Relaxed structures: amorphous SiO2/HfO2 with an oxide layer of 50% Po and 50% Y

Each slab has the added oxide between SiO2 below and HfO2 above. Learned potentials melted, quenched and relaxed it. DFT then relaxed only its middle, for up to 12 steps.

A slab (Hf24O110Po4Si24Y4), relaxed in r2SCAN:
166
Lattice="10.5 0 0 0 10.5 0 0 0 29" pbc="T T F"
O 6.755 5.609 5.061
O 3.919 6.022 5.052
O 9.316 6.219 5.069
O 10.026 8.776 5.068
O 8.464 3.611 5.236
O 1.366 6.71 5.234
O 8.96 0.891 5.45
Si 8.218 5.173 5.635
Si 10.4 7.28 5.636
O 2.693 2.35 5.748
Si 5.292 5.45 5.735
O 5.055 3.831 5.803
O 0.951 0.298 5.916
Si 9.948 10.167 5.918
Si 2.692 6.386 6.086
Si 8.991 2.382 6.155
O 4.995 1.237 6.443
Si 4.161 2.634 6.42
O 0.071 2.704 6.427
Si 1.38 1.749 6.514
O 3.12 7.67 6.98
O 5.401 6.365 7.102
O 5.299 9.043 7.054
O 2.547 5.173 7.179
O 8.339 5.241 7.254
O 10.437 7.407 7.267
O 9.418 9.768 7.416
O 8.08 2.36 7.509
Si 5.199 0.071 7.569
Si 4.609 7.704 7.637
O 3.86 3.095 7.942
O 1.715 1.569 8.077
O 6.625 0.3 8.277
Si 9.597 8.398 8.266
O 3.906 0.121 8.547
Si 3.162 4.442 8.507
O 8.208 7.57 8.536
Si 8.342 5.941 8.695
Si 7.46 1.595 8.759
Si 2.676 0.938 9.222
O 4.387 7.85 9.231
O 4.128 5.378 9.372
O 9.862 5.813 9.383
O 6.552 2.648 9.649
O 2.039 3.985 9.599
O 8.624 1.007 9.707
O 7.39 5.15 9.726
O 10.376 8.352 9.687
O 1.944 6.783 10.012
Si 3.578 6.732 10.144
O 1.647 0.121 10.183
O 3.428 1.95 10.292
Si 0.317 6.844 10.252
Si 7.128 3.838 10.658
Si 2.498 3.16 10.932
Si 8.623 1.364 11.287
O 8.389 3.006 11.356
Si 1.085 0.739 11.601
O 1.236 2.381 11.55
O 4.127 6.83 11.617
Po 5.434 0.167 11.761
O 10.434 6.61 11.795
O 9.96 0.718 11.909
O 6.213 4.383 11.874
O 3.25 4.036 12.031
O 7.396 0.662 12.076
O 1.801 0.073 12.835
Po 5.794 6.218 12.853
O 5.465 9.224 13.096
O 4.835 1.28 13.228
Si 0.082 5.93 13.299
O 9.747 4.502 13.354
O 1.663 5.575 13.412
Si 2.969 4.659 13.534
O 4.293 5.55 13.971
Po 8.177 3.61 14.314
O 10.094 6.91 14.434
O 6.936 5.487 14.453
O 2.861 3.502 14.608
Y 0.874 0.693 14.696
Hf 4.738 10.365 14.852
O 9.193 1.969 15.299
O 3.138 0.819 15.541
O 4.517 8.561 15.474
O 10.371 9.732 15.753
O 6.359 0.462 15.929
O 1.007 2.387 15.972
O 6.047 3.156 16.048
O 8.671 4.404 16.113
Y 0.279 7.68 16.302
O 2.252 7.014 16.404
Po 2.849 2.821 16.614
Y 6.608 5.293 16.775
Si 6.274 1.818 16.877
Hf 4.025 7.335 16.939
Y 8.646 10.294 16.987
Hf 9.929 3.041 17.091
O 1.277 4.128 17.549
O 4.441 5.352 17.482
O 6.226 7.42 17.48
O 7.662 1.834 17.744
O 9.135 8.235 17.65
O 10.076 1.216 18.033
O 5.223 1.458 18.08
O 2.377 1.357 18.265
O 9.589 4.465 18.582
O 4.084 8.438 18.621
O 1.057 8.181 18.775
O 6.579 4.669 18.854
O 7.679 9.855 19.137
Hf 6.282 8.189 19.279
O 3.058 3.471 19.496
Hf 1.252 4.674 19.48
Hf 4.561 4.843 19.496
Hf 0.823 1.01 19.556
Hf 9.627 8.133 19.573
Hf 3.894 1.281 19.682
Hf 6.995 1.338 19.738
O 2.736 6.092 19.69
O 7.884 6.978 19.776
Hf 2.622 8.21 19.928
Hf 8.251 4.827 19.951
O 0.52 2.892 20.247
O 2.496 10.279 20.168
O 5.387 10.283 20.212
O 5.356 2.722 20.269
O 8.019 2.866 20.281
O 10.48 6.298 20.255
O 5.306 6.611 20.273
O 10.318 9.939 20.279
O 3.958 1.224 21.866
O 9.209 1.229 21.864
O 3.962 4.724 21.867
O 9.212 4.73 21.865
O 3.964 8.23 21.869
O 9.215 8.222 21.867
O 1.233 1.223 22.06
O 6.483 1.225 22.063
O 1.237 4.724 22.062
O 6.487 4.726 22.061
O 1.242 8.223 22.06
O 6.489 8.223 22.062
Hf 0.119 2.974 22.347
Hf 0.122 9.972 22.347
Hf 5.369 2.975 22.35
Hf 0.121 6.475 22.351
Hf 5.373 6.474 22.351
Hf 5.37 9.973 22.351
Hf 2.704 1.223 23.449
Hf 7.954 1.225 23.448
Hf 7.956 4.725 23.45
Hf 2.705 4.722 23.45
Hf 2.708 8.223 23.452
Hf 7.958 8.223 23.451
O 3.996 2.974 23.819
O 9.246 2.977 23.816
O 3.999 6.472 23.82
O 9.25 6.474 23.822
O 3.999 9.975 23.824
O 9.248 9.976 23.815
O 1.555 2.972 23.876
O 6.806 2.976 23.877
O 1.558 6.474 23.88
O 6.809 6.474 23.879
O 1.557 9.972 23.876
O 6.808 9.973 23.877

A slab (Hf24O110Po4Si24Y4), relaxed in r2SCAN:
166
Lattice="10.5 0 0 0 10.5 0 0 0 30" pbc="T T F"
O 10.09 9.16 5.496
O 9.346 1.275 5.58
O 10.116 6.56 5.565
O 9.196 4.045 5.711
O 2.081 8.043 5.805
Si 0.441 7.893 6.077
O 7.469 5.895 6.246
Si 9.2 10.285 6.271
Si 9.087 5.543 6.356
O 4.703 9.292 6.395
O 7.614 9.796 6.368
Si 9.341 2.633 6.5
O 5.853 1.203 6.562
O 4.55 5.86 6.552
Si 3.198 8.731 6.877
Si 6.062 10.117 6.907
O 5.995 3.833 7.023
Si 6.083 5.442 7.019
O 0.166 2.857 7.402
Si 6.465 2.39 7.505
O 8.076 2.392 7.48
O 2.293 9.936 7.471
O 0.282 7.858 7.718
O 10.027 10.475 7.677
O 1.754 5.787 7.82
Si 3.392 6.002 7.753
O 9.614 5.577 7.933
O 3.493 7.612 8.03
Si 1.002 10.329 8.371
O 6.267 6.156 8.462
Si 0.398 6.431 8.529
O 6.15 9.936 8.523
O 3.85 4.76 8.723
Si 0.568 2.601 8.944
O 1.461 1.271 8.952
O 6.029 2.026 9.023
O 1.453 3.803 9.53
Si 6.427 0.51 9.664
O 8.023 0.503 9.927
O 9.783 2.461 9.901
O 0.924 9.578 9.864
Si 2.927 4.297 10.046
Si 6.602 6.184 10.026
O 0.147 6.741 10.071
O 8.174 5.85 10.241
Si 8.947 1.458 10.841
O 2.651 5.684 10.823
O 6.269 7.637 10.75
O 3.664 3.172 10.88
O 5.587 0.366 10.979
O 5.824 5.108 11.003
Si 9.363 6.586 11.043
Si 0.78 10.071 11.429
O 8.687 7.985 11.632
O 9.933 0.459 11.662
Y 5.393 2.346 11.671
O 7.984 2.404 11.764
O 1.998 0.534 11.984
Po 2.876 7.292 12.12
Si 7.129 7.916 12.132
O 0.801 8.679 12.313
O 9.864 5.869 12.379
Si 5.678 5.474 12.617
O 4.31 6.167 13.039
O 6.913 6.503 12.982
O 6.778 9.175 13.048
Si 2.61 1.251 13.317
O 4.235 1.419 13.361
O 5.754 4.037 13.367
O 1.705 6.391 13.559
O 3.43 8.656 13.639
O 2.199 2.742 13.794
Po 8.219 3.162 13.812
Po 10.434 7.262 13.874
O 6.999 1.531 13.996
O 9.831 2.281 14.43
O 2.146 0.305 14.605
Po 6.861 10.173 14.833
Y 4.356 3.135 14.92
O 9.896 5.368 14.887
Si 2.67 9.267 14.892
O 8.744 9.802 15.144
Y 0.955 3.669 15.287
O 1.248 8.611 15.371
O 7.756 4.159 16.011
O 2.946 4.432 16.005
O 3.886 9.462 15.997
Y 0.052 0.029 16.282
O 5.699 2.356 16.327
Si 9.013 5.184 16.292
O 0.821 1.976 16.662
O 8.601 6.668 16.753
O 6.294 8.396 16.872
O 10.116 4.341 17.132
Si 4.728 8.71 17.142
O 3.938 7.354 17.591
O 1.263 6.48 17.699
Hf 6.558 3.277 17.816
Hf 2.864 5.29 17.817
O 9.219 0.886 17.984
O 4.847 4.344 18.234
O 0.961 9.7 18.156
Hf 10.329 2.608 18.281
Hf 7.492 7.29 18.33
O 4.665 9.599 18.535
O 1.826 3.714 18.583
O 7.154 5.291 18.636
O 8.811 8.844 18.562
Hf 0.297 7.781 18.761
O 8.495 3.179 18.894
O 6.037 1.854 19.15
O 9.244 6.584 19.506
Hf 3.927 7.851 19.632
O 3.443 5.97 19.737
O 5.862 7.144 19.771
O 1.904 8.107 19.841
Hf 8.862 10.432 19.766
O 0.549 1.447 19.878
O 3.167 1.272 19.978
Hf 1.744 10.223 20.035
Hf 5.186 0.452 20.149
Hf 5.32 5.119 20.076
Hf 8.745 4.768 20.169
Hf 2.045 2.938 20.363
O 7.014 9.993 20.466
O 0.06 3.961 20.644
O 10.394 9.452 20.667
O 3.751 3.82 20.811
O 6.947 4.169 20.84
O 3.675 9.486 20.811
O 1.786 0.219 22.38
O 5.297 0.213 22.385
O 8.797 0.218 22.382
O 1.781 5.466 22.377
O 5.296 5.463 22.379
O 8.785 5.469 22.38
O 1.786 2.943 22.571
O 5.289 2.937 22.569
O 8.787 2.942 22.573
O 1.791 8.193 22.567
O 5.294 8.19 22.572
O 8.792 8.191 22.577
Hf 0.035 4.061 22.861
Hf 3.538 4.056 22.858
Hf 7.038 4.06 22.863
Hf 0.042 9.313 22.864
Hf 3.542 9.309 22.864
Hf 7.045 9.309 22.866
Hf 1.787 1.476 23.962
Hf 5.29 1.475 23.964
Hf 8.789 1.475 23.963
Hf 1.788 6.726 23.957
Hf 5.291 6.723 23.961
Hf 8.791 6.723 23.965
O 0.042 0.185 24.338
O 3.539 0.184 24.331
O 7.046 0.185 24.335
O 0.036 5.435 24.333
O 3.538 5.434 24.323
O 7.04 5.434 24.337
O 0.037 2.627 24.39
O 3.538 2.625 24.389
O 7.035 2.626 24.392
O 0.045 7.876 24.39
O 3.539 7.873 24.389
O 7.039 7.875 24.394

A slab (Hf24O110Po4Si24Y4), relaxed in r2SCAN:
166
Lattice="10.5 0 0 0 10.5 0 0 0 29" pbc="T T F"
O 8.869 8.301 5.154
O 10.175 5.834 5.275
O 0.759 0.532 5.412
O 6.502 7.397 5.401
O 6.655 10.052 5.404
O 6.299 2.237 5.54
O 0.396 3.266 5.457
O 8.28 4 5.556
O 0.887 8.255 5.716
Si 10.03 7.358 5.842
Si 7.415 8.677 5.798
Si 9.808 4.388 5.95
O 5.803 4.938 5.953
Si 6.811 3.659 6.147
Si 0.844 1.93 6.262
Si 6.358 0.833 6.385
Si 0.954 9.727 6.397
Si 6.037 6.415 6.596
O 2.39 1.992 6.825
O 4.859 0.7 7.101
O 2.43 9.941 7.065
O 4.779 7.23 7.238
O 7.738 0.859 7.284
O 9.678 7.114 7.405
O 7.6 8.695 7.441
O 10.159 9.803 7.419
Si 3.263 0.778 7.536
O 10.222 1.77 7.462
O 9.866 4.404 7.564
O 6.827 3.411 7.744
O 7.197 6.24 7.755
Si 9.21 0.554 7.931
Si 8.287 7.394 8.173
O 2.878 5.903 8.306
O 4.265 3.652 8.562
Si 3.914 7.117 8.581
O 1.548 3.747 8.765
Si 5.818 3.368 9.008
Si 0.025 4.263 8.992
O 3.319 0.829 9.131
Si 2.957 4.462 9.077
O 3.086 8.389 9.133
O 8.947 0.327 9.519
O 5.636 1.896 9.666
O 8.707 7.511 9.73
O 0.05 5.645 9.803
O 4.939 6.72 9.777
O 9.72 3.184 9.908
O 1.034 1.305 10.123
O 6.446 4.35 10.154
O 0.794 8.091 10.366
Si 2.529 0.872 10.505
Si 10.083 7.01 10.506
Si 2.354 8.42 10.593
O 3.036 4.489 10.712
Si 0.095 2.319 10.95
Si 8.557 0.489 11.079
Si 5.79 1.621 11.25
O 2.532 9.919 11.232
O 7.416 1.589 11.323
Si 4.755 6.971 11.378
O 3.069 1.967 11.575
O 3.169 7.406 11.575
Si 6.239 4.41 11.775
O 5.243 0.322 11.947
O 9.731 1.321 11.88
O 0.921 3.348 11.878
Si 2.564 3.513 11.938
O 5.744 8.063 11.943
O 8.15 9.685 11.898
O 5.474 2.978 12.122
O 5.139 5.572 12.114
O 9.837 6.804 12.089
O 7.463 4.496 12.797
O 0.645 9.341 13.141
Hf 6.121 9.49 13.279
O 2.86 4.012 13.408
Po 9.45 8.453 13.383
Po 7.778 2.402 13.857
Y 2.3 10.344 14.085
O 4.441 9.738 14.339
O 7.225 0.351 14.397
O 1.576 1.692 14.629
Po 4.609 4.685 14.705
O 6.333 8.086 14.815
Po 0.629 3.464 14.875
O 3.689 6.489 14.857
O 9.388 2.34 15.127
O 6.361 2.76 15.213
O 9.674 8.2 15.398
Hf 4.441 8.113 15.681
O 9.55 5.039 15.92
Y 7.97 6.588 15.863
O 6.138 5.391 16.021
O 2.566 9.196 15.954
O 3.734 3.943 16.319
Y 6.204 0.962 16.438
O 1.04 3.528 16.797
Y 9.533 9.483 17.291
O 7.891 8.015 17.425
O 7.985 0.486 17.526
O 4.243 0.967 17.484
O 4.619 8.788 17.544
O 0.96 0.3 17.724
O 1.077 6.013 17.743
O 4.358 6.135 17.757
Hf 2.845 9.99 17.799
Hf 9.953 4.662 17.855
O 7.948 5.431 17.943
Hf 2.69 4.683 17.998
Hf 5.936 4.702 17.964
O 6.477 2.686 18.147
O 9.504 2.853 18.669
O 4.313 3.751 18.925
O 1.601 3.474 19.13
O 9.855 8.284 19.077
O 2.579 8.477 19.134
Hf 7.982 1.583 19.199
Hf 0.787 1.699 19.23
Hf 7.924 7.165 19.234
Hf 4.572 1.846 19.289
Hf 4.529 7.429 19.295
Hf 0.986 7.161 19.396
O 2.758 0.791 19.649
O 6.287 8.237 19.599
O 6.156 5.737 19.709
O 9.809 5.77 19.726
O 9.647 0.55 19.795
O 6.177 0.738 19.803
O 2.721 5.927 19.79
O 0.943 1.771 21.409
O 4.447 1.766 21.408
O 7.951 1.77 21.412
O 0.947 7.022 21.421
O 4.449 7.017 21.417
O 7.954 7.019 21.416
O 0.95 4.495 21.616
O 4.446 4.49 21.606
O 7.952 4.493 21.611
O 0.951 9.742 21.608
O 4.452 9.739 21.602
O 7.955 9.742 21.606
Hf 2.701 0.357 21.888
Hf 6.203 0.357 21.892
Hf 9.702 0.361 21.894
Hf 2.7 5.608 21.904
Hf 6.199 5.608 21.897
Hf 9.701 5.611 21.905
Hf 0.948 3.019 22.998
Hf 4.447 3.019 22.994
Hf 7.949 3.022 22.998
Hf 0.951 8.275 23.003
Hf 4.452 8.273 22.998
Hf 7.954 8.273 22.999
O 2.697 1.726 23.359
O 6.198 1.726 23.364
O 9.699 1.728 23.369
O 2.701 4.168 23.431
O 6.196 4.168 23.421
O 9.698 4.17 23.431
O 2.701 6.98 23.375
O 6.204 6.977 23.369
O 9.7 6.981 23.378
O 2.704 9.422 23.422
O 6.202 9.42 23.42
O 9.702 9.424 23.426

A slab (Hf24O110Po4Si24Y4), relaxed in r2SCAN:
166
Lattice="10.5 0 0 0 10.5 0 0 0 29" pbc="T T F"
O 4.819 0.511 5.104
O 2.461 5.691 5.267
O 5.513 8.206 5.255
O 10.147 10.12 5.344
O 2.208 0.648 5.431
O 5.112 5.533 5.444
O 7.657 6.452 5.409
O 1.726 8.403 5.37
O 7.354 10.024 5.371
O 3.628 3.132 5.458
O 10.402 6.494 5.637
Si 5.764 9.775 5.699
Si 3.611 1.467 5.78
Si 6.106 6.777 5.847
Si 3.704 4.766 5.87
Si 1.471 6.856 5.905
Si 1.202 9.896 5.85
Si 8.765 9.824 6.188
Si 8.962 6.721 6.379
O 8.879 8.307 6.784
O 5.441 9.821 7.306
O 8.666 0.412 7.378
O 3.866 1.414 7.381
O 8.414 3.063 7.526
O 3.632 4.993 7.491
O 1.766 6.825 7.514
O 6.324 6.992 7.453
O 1.096 9.805 7.454
O 8.94 5.704 7.659
Si 5.03 0.634 8.197
O 6.371 1.542 8.248
Si 7.987 1.631 8.175
Si 3.048 6.274 8.335
Si 8.961 4.293 8.456
O 4.09 7.516 8.534
O 0.04 3.918 8.816
Si 5.69 7.309 8.893
Si 0.827 10.116 8.995
O 0.809 1.252 9.064
O 9.986 9.34 9.441
O 8.855 1.842 9.587
Si 10.405 2.449 9.65
O 4.497 0.401 9.667
O 5.763 5.889 9.728
O 6.528 8.434 9.677
O 8.063 4.533 9.79
O 2.548 5.67 9.753
O 2.134 9.624 9.844
Si 6.785 5.037 10.634
Po 8.549 8.401 10.561
Si 3.299 10.429 10.627
O 0.405 2.722 11.185
O 2.623 1.207 11.349
O 5.999 3.828 11.365
Si 2.532 5.676 11.357
O 4.076 9.558 11.728
O 8.132 9.962 11.698
O 0.194 0.209 11.835
O 7.331 5.99 11.847
O 2.938 7.199 11.808
Si 1.167 1.483 12.007
O 3.529 4.54 11.977
O 1.152 5.519 12.141
O 9.752 8.318 12.392
Si 4.911 3.933 12.589
O 5.405 7.463 12.57
Si 3.984 8.196 12.579
Si 9.582 9.983 12.825
Si 6.444 6.407 13.201
O 4.789 2.551 13.356
O 1.323 1.995 13.509
Y 0.999 7.478 13.571
O 8.716 0.636 13.695
Y 0.436 4.032 13.672
O 5.491 5.092 13.658
Y 6.251 0.887 13.915
O 3.132 8.459 13.931
O 0.24 9.601 14.113
O 7.464 6.751 14.338
O 5.771 9.39 14.284
O 8.983 3.479 14.422
O 0.009 5.918 14.559
Po 2.946 2.099 15.436
O 4.635 0.859 15.499
Y 8.65 5.44 15.527
O 4.899 7.101 15.516
Po 9.229 1.625 15.562
Po 4.403 9.077 15.678
O 7.284 1.114 15.821
O 1.103 3.453 15.832
Si 0.407 9.565 15.776
O 1.057 8.051 15.92
O 6.79 4.21 16.027
Hf 5.114 5.211 15.98
O 3.565 4.003 16.064
O 1.59 0.162 16.153
O 9.434 10.058 16.234
O 2.97 1.935 17.546
O 5.696 9.532 17.576
O 8.377 2.354 17.707
O 8.432 5.45 17.694
O 0.496 5.633 17.737
Hf 6.923 0.669 17.847
Hf 1.608 3.857 17.803
O 5.748 2.295 17.92
O 5.612 5.465 17.891
Hf 1.548 7.423 17.858
O 0.504 2.082 17.983
O 3.108 6.225 17.966
O 0.401 9.227 18.048
Hf 7.093 3.989 18.17
O 2.965 8.983 18.169
Hf 1.762 0.328 18.289
O 8.494 0.254 19.079
O 3.2 3.876 19.173
Hf 4.347 2.243 19.347
Hf 9.605 5.701 19.326
Hf 4.604 9.33 19.312
Hf 9.622 2.201 19.41
Hf 4.344 5.624 19.41
O 8.651 7.466 19.398
O 3.342 0.507 19.594
Hf 9.575 9.137 19.555
O 5.858 0.469 19.737
O 0.511 3.921 19.695
O 8.514 3.937 19.69
O 5.693 3.954 19.846
O 0.678 7.358 19.76
O 5.152 7.471 19.828
O 0.456 0.464 19.884
O 2.264 2.192 21.408
O 7.517 2.193 21.426
O 2.26 5.691 21.407
O 7.512 5.696 21.425
O 2.265 9.206 21.409
O 7.521 9.202 21.426
O 4.991 2.195 21.618
O 10.234 2.193 21.612
O 4.986 5.697 21.612
O 10.232 5.692 21.608
O 4.992 9.198 21.617
O 10.237 9.194 21.614
Hf 0.852 0.445 21.894
Hf 6.106 0.446 21.911
Hf 0.848 3.943 21.892
Hf 6.102 3.945 21.908
Hf 0.847 7.443 21.89
Hf 6.101 7.446 21.909
Hf 3.511 2.194 22.999
Hf 8.768 2.19 23.008
Hf 3.51 5.694 22.996
Hf 8.766 5.691 23.008
Hf 3.514 9.198 22.997
Hf 8.771 9.193 23.009
O 2.22 0.449 23.369
O 4.661 0.445 23.431
O 7.475 0.445 23.387
O 9.918 0.442 23.429
O 2.217 3.946 23.365
O 4.657 3.947 23.426
O 7.471 3.944 23.382
O 9.914 3.942 23.426
O 2.217 7.447 23.359
O 4.656 7.445 23.427
O 7.471 7.445 23.382
O 9.914 7.439 23.424

A slab (Hf24O110Po4Si24Y4), relaxed in r2SCAN:
166
Lattice="10.5 0 0 0 10.5 0 0 0 29" pbc="T T F"
O 3.666 2.724 5.15
O 3.032 5.545 5.073
O 1.016 7.548 5.107
O 10.329 9.98 5.298
O 8.821 7.913 5.374
O 4.324 0.111 5.534
O 6.169 8.656 5.498
O 1.853 0.997 5.681
O 6.963 6.157 5.738
O 3.54 8.05 5.736
O 9.912 2.078 5.794
Si 3.625 4.202 5.839
Si 2.386 6.914 5.755
Si 10.304 8.427 5.776
Si 3.38 1.358 6.001
Si 7.364 7.682 6.042
Si 0.332 0.782 6.117
Si 4.714 9.126 6.079
O 7.902 3.769 6.226
O 5.187 4.408 6.207
O 10.488 4.592 6.518
Si 6.7 4.818 6.584
Si 9.413 3.357 6.662
O 2.556 3.998 7.063
O 1.871 6.428 7.239
O 10.494 8.426 7.407
Si 1.29 4.928 7.474
O 3.558 1.579 7.608
O 7.48 7.823 7.641
O 0.295 0.471 7.72
O 4.841 9.188 7.68
O 9.469 2.91 8.222
O 6.757 5.049 8.195
Si 10.331 9.633 8.496
O 4.723 3.605 8.822
Si 4.072 2.117 9.028
O 1.053 4.701 9.039
Si 7.633 8.437 9.137
O 8.821 9.542 9.062
Si 4.892 9.64 9.227
Si 5.581 4.883 9.332
O 4.613 6.195 9.309
O 4.854 0.752 9.499
O 6.368 9.236 9.741
O 0.826 9.577 9.745
O 3.794 8.663 9.938
Y 0.134 2.608 10.014
O 2.907 2.366 10.148
O 10.21 6.663 10.29
O 7.706 7.308 10.34
Si 0.942 5.643 10.436
Si 3.81 7.098 10.414
Po 8.47 5.36 10.614
O 2.36 6.392 10.649
O 6.388 4.699 10.696
O 9.035 1.969 11.257
O 0.337 4.415 11.32
Si 0.87 9.924 11.325
O 1.316 1.038 11.407
Si 2.784 1.749 11.71
O 4.692 7.036 11.777
O 9.887 9.991 11.991
O 3.905 0.732 12.138
O 1.808 8.985 12.143
Si 9.002 0.828 12.408
O 7.545 0.096 12.554
O 8.193 5.63 12.571
O 2.585 2.997 12.694
Y 7.163 8.115 12.705
Si 4.349 6.66 13.342
O 3.805 5.151 13.419
Po 5.643 0.831 13.511
O 5.6 9.332 13.644
O 9.692 1.55 13.733
O 3.318 7.761 13.938
Si 3.032 3.838 14.029
O 5.769 6.908 14.107
O 8.618 7.806 14.113
Po 8.223 4.082 14.217
Y 1.452 9.096 14.25
O 0.601 7.119 14.693
O 1.941 0.826 14.901
O 7.159 1.352 14.947
O 4.056 2.953 14.928
O 1.831 4.312 14.962
O 6.519 4.539 15.002
O 4.495 0.277 15.205
Si 9.548 7.057 15.155
O 9.216 5.415 15.349
Hf 4.548 8.654 15.47
Po 0.195 1.369 15.603
O 10.062 9.965 15.627
Y 2.057 6.179 16.065
O 4.16 6.708 16.082
O 2.46 8.692 16.172
Hf 5.999 5.992 16.343
O 8.431 3.015 16.352
Hf 4.001 1.742 16.51
Si 7.309 1.768 16.48
O 6.268 8.164 16.488
O 9.437 7.652 16.635
O 5.859 2.024 17.153
O 7.965 0.546 17.443
O 4.358 9.791 17.539
O 0.635 5.445 17.643
O 0.854 0.101 17.69
O 4.903 5.017 17.692
O 7.662 5.716 17.657
Hf 9.664 9.303 17.676
O 2.682 1.941 17.942
Hf 9.29 4.272 17.941
Hf 2.459 9.208 18.175
Hf 6.182 9.274 18.284
O 0.021 2.775 18.405
O 2.875 7.272 18.616
O 0.565 8.254 18.722
O 8.094 8.541 18.768
O 8 3.183 19.009
Hf 1.184 1.41 19.229
O 5.697 7.618 19.18
Hf 4.398 5.946 19.329
Hf 1.04 6.376 19.341
Hf 7.639 6.634 19.435
Hf 8.005 1.33 19.482
O 9.717 0.308 19.738
O 9.534 5.574 19.708
O 6.385 0.13 19.763
O 2.474 10.359 19.83
O 2.597 5.156 19.915
O 6.222 5.302 19.984
O 0.907 1.306 21.529
O 4.415 1.307 21.524
O 7.918 1.302 21.533
O 0.904 6.553 21.529
O 4.413 6.553 21.525
O 7.909 6.552 21.529
O 0.908 4.028 21.718
O 4.411 4.031 21.718
O 7.909 4.024 21.718
O 0.912 9.281 21.72
O 4.416 9.283 21.709
O 7.918 9.277 21.72
Hf 2.659 5.149 22.011
Hf 6.162 5.149 22.012
Hf 9.657 5.147 22.011
Hf 2.665 10.4 22.007
Hf 6.169 10.4 22.007
Hf 9.665 10.401 22.018
Hf 0.91 2.564 23.11
Hf 4.412 2.565 23.107
Hf 7.91 2.564 23.113
Hf 0.909 7.814 23.109
Hf 4.412 7.817 23.102
Hf 7.911 7.812 23.111
O 2.666 1.276 23.474
O 6.163 1.277 23.476
O 9.665 1.275 23.49
O 2.659 3.717 23.538
O 6.16 3.718 23.542
O 9.659 3.716 23.538
O 2.66 6.528 23.475
O 6.162 6.527 23.481
O 9.659 6.524 23.481
O 2.665 8.967 23.532
O 6.16 8.968 23.532
O 9.662 8.965 23.545
